Relaxed surfaces of Ta6Al7 (R-3m)

Miller indices refer to the conventional cell with roughly a = 5.1 Å, c = 28.2 Å. A slab's termination, or an adsorbate's site, needn't be the most stable one. Unless it was free, the lattice is the bulk crystal's, which may come from another functional.

A (0001) slab (7 Al and 6 Ta atoms), relaxed in r2SCAN with the first 7 atoms held:
13
Lattice="5.1153 0 0 -2.5576 4.43 0 0 0 22.4668" pbc="T T F"
Al 1.278 0.738 6.188
Al 3.838 0.738 6.188
Al 2.558 2.955 6.188
Ta 0 2.953 7.307
Ta 2.558 1.477 8.624
Ta 0 0 8.67
Ta 0 2.953 9.922
Al 1.297 0.749 11.138
Al 3.819 0.749 11.138
Al 2.558 2.933 11.138
Ta 0 2.953 12.661
Ta 2.558 1.477 13.526
Al 0 0 13.588

A (0001) slab (7 Al and 6 Ta atoms), relaxed in r2SCAN with the first 6 atoms held:
13
Lattice="5.1153 0 0 -2.5576 4.43 0 0 0 22.4668" pbc="T T F"
Al 0 0 6.413
Ta 2.558 1.477 6.474
Ta 0 2.953 7.329
Al 1.294 0.747 8.873
Al 3.821 0.747 8.873
Al 2.558 2.935 8.873
Ta 0 2.953 10.165
Ta 0 0 11.283
Ta 2.558 1.477 11.325
Ta 0 2.953 12.74
Al 1.279 0.738 13.795
Al 3.837 0.738 13.795
Al 2.558 2.954 13.795

A (0001) slab with H added as an adsorbate (21 Al, 1 H and 18 Ta atoms), relaxed in r2SCAN with the first 21 atoms held:
40
Lattice="0 8.86 0 -7.6729 4.43 0 0 0 22.4668" pbc="T T F"
Al -1.278 0.738 6.188
Al -2.558 2.955 6.188
Al -6.395 5.168 6.188
Al -3.835 5.168 6.188
Al -1.28 5.168 6.188
Al -5.115 7.385 6.188
Al 0 7.385 6.188
Al -6.393 9.598 6.188
Al -3.838 9.598 6.188
Ta -5.115 2.953 7.307
Ta 0 2.953 7.307
Ta -2.558 7.383 7.307
Ta -2.558 1.477 8.624
Ta -5.115 5.907 8.624
Ta 0 5.907 8.624
Ta 0 0 8.67
Ta -2.558 4.43 8.67
Ta -5.115 8.86 8.67
Ta -5.115 2.953 9.922
Ta 0 2.953 9.922
Ta -2.558 7.383 9.922
Al -1.298 0.754 11.136
Al -2.561 2.935 11.135
Al -6.382 5.182 11.124
Al -3.856 5.18 11.146
Al -1.264 5.18 11.135
Al -5.12 7.365 11.124
Al -0.002 7.363 11.12
Al -6.416 9.607 11.135
Al -3.82 9.61 11.12
Ta -2.524 7.383 12.671
Ta -5.1 11.784 12.671
Ta -7.611 7.347 12.753
Ta -5.162 5.933 13.519
Ta 0.001 5.935 13.518
Ta -2.582 10.325 13.517
Al -2.547 4.425 13.583
Al -0.032 8.797 13.566
Al -5.075 8.917 13.565
H -6.642 6.77 14.335

A (0001) slab with H added as an adsorbate (21 Al, 1 H and 18 Ta atoms), relaxed in r2SCAN with the first 21 atoms held:
40
Lattice="0 8.86 0 -7.6729 4.43 0 0 0 22.4668" pbc="T T F"
Al -1.278 0.738 6.188
Al -2.558 2.955 6.188
Al -6.395 5.168 6.188
Al -3.835 5.168 6.188
Al -1.28 5.168 6.188
Al -5.115 7.385 6.188
Al 0 7.385 6.188
Al -6.393 9.598 6.188
Al -3.838 9.598 6.188
Ta -5.115 2.953 7.307
Ta 0 2.953 7.307
Ta -2.558 7.383 7.307
Ta -2.558 1.477 8.624
Ta -5.115 5.907 8.624
Ta 0 5.907 8.624
Ta 0 0 8.67
Ta -2.558 4.43 8.67
Ta -5.115 8.86 8.67
Ta -5.115 2.953 9.922
Ta 0 2.953 9.922
Ta -2.558 7.383 9.922
Al -2.555 2.931 11.135
Al -6.387 5.173 11.13
Al -3.844 5.173 11.13
Al -1.259 5.177 11.135
Al -5.115 7.375 11.13
Al -0.003 7.361 11.135
Al -6.412 9.612 11.135
Al -3.819 9.612 11.135
Al -1.299 9.607 11.135
Ta -5.115 2.953 12.66
Ta -7.67 7.381 12.659
Ta -2.56 7.381 12.659
Ta -2.558 1.478 13.518
Ta -7.672 10.338 13.518
Al -2.548 4.424 13.576
Ta -5.115 5.909 13.622
Al -5.115 8.872 13.577
Al -0.009 8.854 13.576
H -5.115 5.913 15.414

A (0001) slab with H added as an adsorbate (21 Al, 1 H and 18 Ta atoms), relaxed in r2SCAN with the first 21 atoms held:
40
Lattice="0 8.86 0 -7.6729 4.43 0 0 0 22.4668" pbc="T T F"
Al -1.278 0.738 6.188
Al -2.558 2.955 6.188
Al -6.395 5.168 6.188
Al -3.835 5.168 6.188
Al -1.28 5.168 6.188
Al -5.115 7.385 6.188
Al 0 7.385 6.188
Al -6.393 9.598 6.188
Al -3.838 9.598 6.188
Ta -5.115 2.953 7.307
Ta 0 2.953 7.307
Ta -2.558 7.383 7.307
Ta -2.558 1.477 8.624
Ta -5.115 5.907 8.624
Ta 0 5.907 8.624
Ta 0 0 8.67
Ta -2.558 4.43 8.67
Ta -5.115 8.86 8.67
Ta -5.115 2.953 9.922
Ta 0 2.953 9.922
Ta -2.558 7.383 9.922
Al -1.296 0.748 11.13
Al -2.557 2.937 11.13
Al -6.377 5.178 11.135
Al -3.847 5.179 11.131
Al -1.259 5.183 11.135
Al -5.111 7.369 11.131
Al 0 7.363 11.13
Al -6.408 9.607 11.13
Al -3.814 9.608 11.135
Ta -5.105 2.956 12.645
Ta -7.666 7.391 12.645
Ta -2.467 7.436 12.677
Ta -2.544 1.48 13.517
Ta -7.663 10.347 13.517
Al -7.618 4.461 13.641
Al -2.558 4.459 13.572
Ta -5.197 5.859 13.556
Al -5.09 8.845 13.572
H -6.231 5.262 14.961
